Relaxed structures: Si/Si0.6875Ge0.1875Sn0.125 on Si0.6875Ge0.1875Sn0.125(001)

Each layer is strained to the substrate's lattice, and an alloy is one quasirandom cell.

Bulk Si, strained in its (001) plane (Si), relaxed in r2SCAN+rVV10:
{"group": "I4_1/amd", "origin": 2, "cell": {"a": 3.967, "c": 5.296}, "sites": [["Si", "4a", 0, 0.25, 0.875]]}

Bulk Si0.6875Ge0.1875Sn0.125, strained in its (001) plane (6 Ge, 22 Si and 4 Sn atoms), relaxed in r2SCAN+rVV10:
32
Lattice="7.9337 0 0 0 7.9337 0 0 0 11.1984" pbc="T T T"
Si 4.096 3.96 0.618
Si 7.805 3.979 0.596
Si 3.993 0.003 0.74
Ge 7.91 7.909 0.715
Sn 1.952 3.973 2.04
Si 5.984 3.977 2.046
Si 1.989 7.91 2.095
Si 5.943 7.919 2.09
Si 6.073 1.979 3.344
Si 5.947 5.95 3.418
Si 1.838 1.87 3.476
Si 1.996 6.039 3.547
Sn 3.997 2.054 4.789
Si 4.013 5.894 4.786
Si 7.875 1.941 4.878
Ge 7.892 5.985 4.884
Si 7.838 3.939 6.183
Si 7.872 0.022 6.326
Si 4.077 4.095 6.252
Sn 4.007 7.83 6.41
Sn 1.977 3.986 7.67
Ge 5.973 3.99 7.715
Ge 1.844 7.926 7.802
Si 6.08 7.929 7.835
Si 5.967 1.965 9.122
Si 5.99 5.981 9.141
Ge 1.975 1.935 9.248
Ge 1.955 6.006 9.271
Si 4.034 1.948 10.532
Si 7.874 1.99 10.535
Si 7.874 5.938 10.536
Si 4.034 5.984 10.535

A superlattice of the two layers (8 Ge, 82 Si and 6 Sn atoms), relaxed in r2SCAN:
96
Lattice="7.9337 0 0 0 7.9337 0 0 0 32.6841" pbc="T T T"
Si 7.904 0.023 0.627
Si 0.003 3.948 0.584
Si 3.96 4.092 0.684
Si 3.99 7.82 0.725
Si 1.961 3.988 1.962
Si 5.968 3.988 1.956
Si 1.961 7.916 1.965
Si 5.969 7.915 2.01
Si 1.985 1.986 3.273
Si 5.946 1.995 3.286
Si 5.982 5.94 3.324
Si 1.948 5.951 3.311
Si 0.001 1.988 4.609
Si 3.963 1.988 4.612
Si 3.963 5.946 4.609
Si 0.001 5.947 4.664
Si 3.965 -0.001 5.937
Si 3.963 3.967 5.943
Si 7.932 0.011 5.953
Si 0.001 3.956 5.959
Si 1.984 0.002 7.272
Si 5.947 0.002 7.273
Si 1.984 3.961 7.273
Si 5.947 3.961 7.274
Si 1.984 1.984 8.598
Si 5.947 1.981 8.602
Si 1.981 5.945 8.593
Si 5.951 5.948 8.597
Si 0.002 1.983 9.928
Si 3.962 1.982 9.918
Si 0.003 5.944 9.927
Si 3.962 5.945 9.917
Si 3.955 -0.001 11.231
Si 3.966 3.96 11.245
Si 0.008 7.93 11.248
Si -0.001 3.963 11.264
Si 5.938 7.931 12.535
Si 1.995 3.959 12.582
Si 5.938 3.959 12.584
Si 1.992 7.932 12.586
Si 5.941 1.948 13.887
Si 1.993 1.981 13.922
Si 2.004 5.942 13.906
Si 5.928 5.974 13.872
Si 7.917 1.971 15.21
Si 7.917 5.947 15.155
Si 3.985 1.959 15.255
Si 3.984 5.961 15.261
Si 7.819 3.988 16.442
Si 4.08 3.954 16.548
Ge 0.012 7.892 16.585
Si 3.961 7.932 16.638
Sn 1.931 3.975 17.946
Si 6.003 3.978 17.918
Si 5.952 7.911 17.944
Si 1.985 7.902 18.01
Si 6.087 1.972 19.21
Si 5.954 5.951 19.295
Si 1.828 1.869 19.376
Si 1.992 6.035 19.458
Sn 4.007 2.053 20.662
Si 4.022 5.895 20.675
Si 7.868 1.937 20.771
Ge 7.887 5.987 20.782
Si 7.834 3.938 22.074
Si 4.083 4.091 22.137
Si 7.869 0.023 22.223
Sn 4.012 7.836 22.302
Sn 1.98 3.985 23.557
Ge 5.973 3.989 23.606
Ge 1.843 7.93 23.697
Si 6.084 7.932 23.735
Si 5.972 1.971 25.019
Si 5.994 5.979 25.033
Ge 1.971 1.94 25.149
Ge 1.951 6.006 25.166
Si 4.039 1.951 26.42
Si 7.869 2.004 26.447
Si 7.869 5.933 26.442
Si 4.039 5.99 26.42
Si 4.103 3.966 27.691
Si 7.805 3.987 27.732
Si 4.005 0.007 27.824
Ge 7.899 7.912 27.811
Sn 1.99 3.983 29.139
Si 5.952 3.987 29.16
Si 1.996 7.917 29.155
Si 5.938 7.927 29.206
Si 1.871 1.862 30.542
Si 6.049 1.995 30.467
Si 5.918 5.953 30.544
Si 2.021 6.068 30.62
Si 7.91 1.964 31.922
Ge 7.919 5.974 31.925
Sn 3.979 1.972 31.954
Si 3.984 5.977 31.955
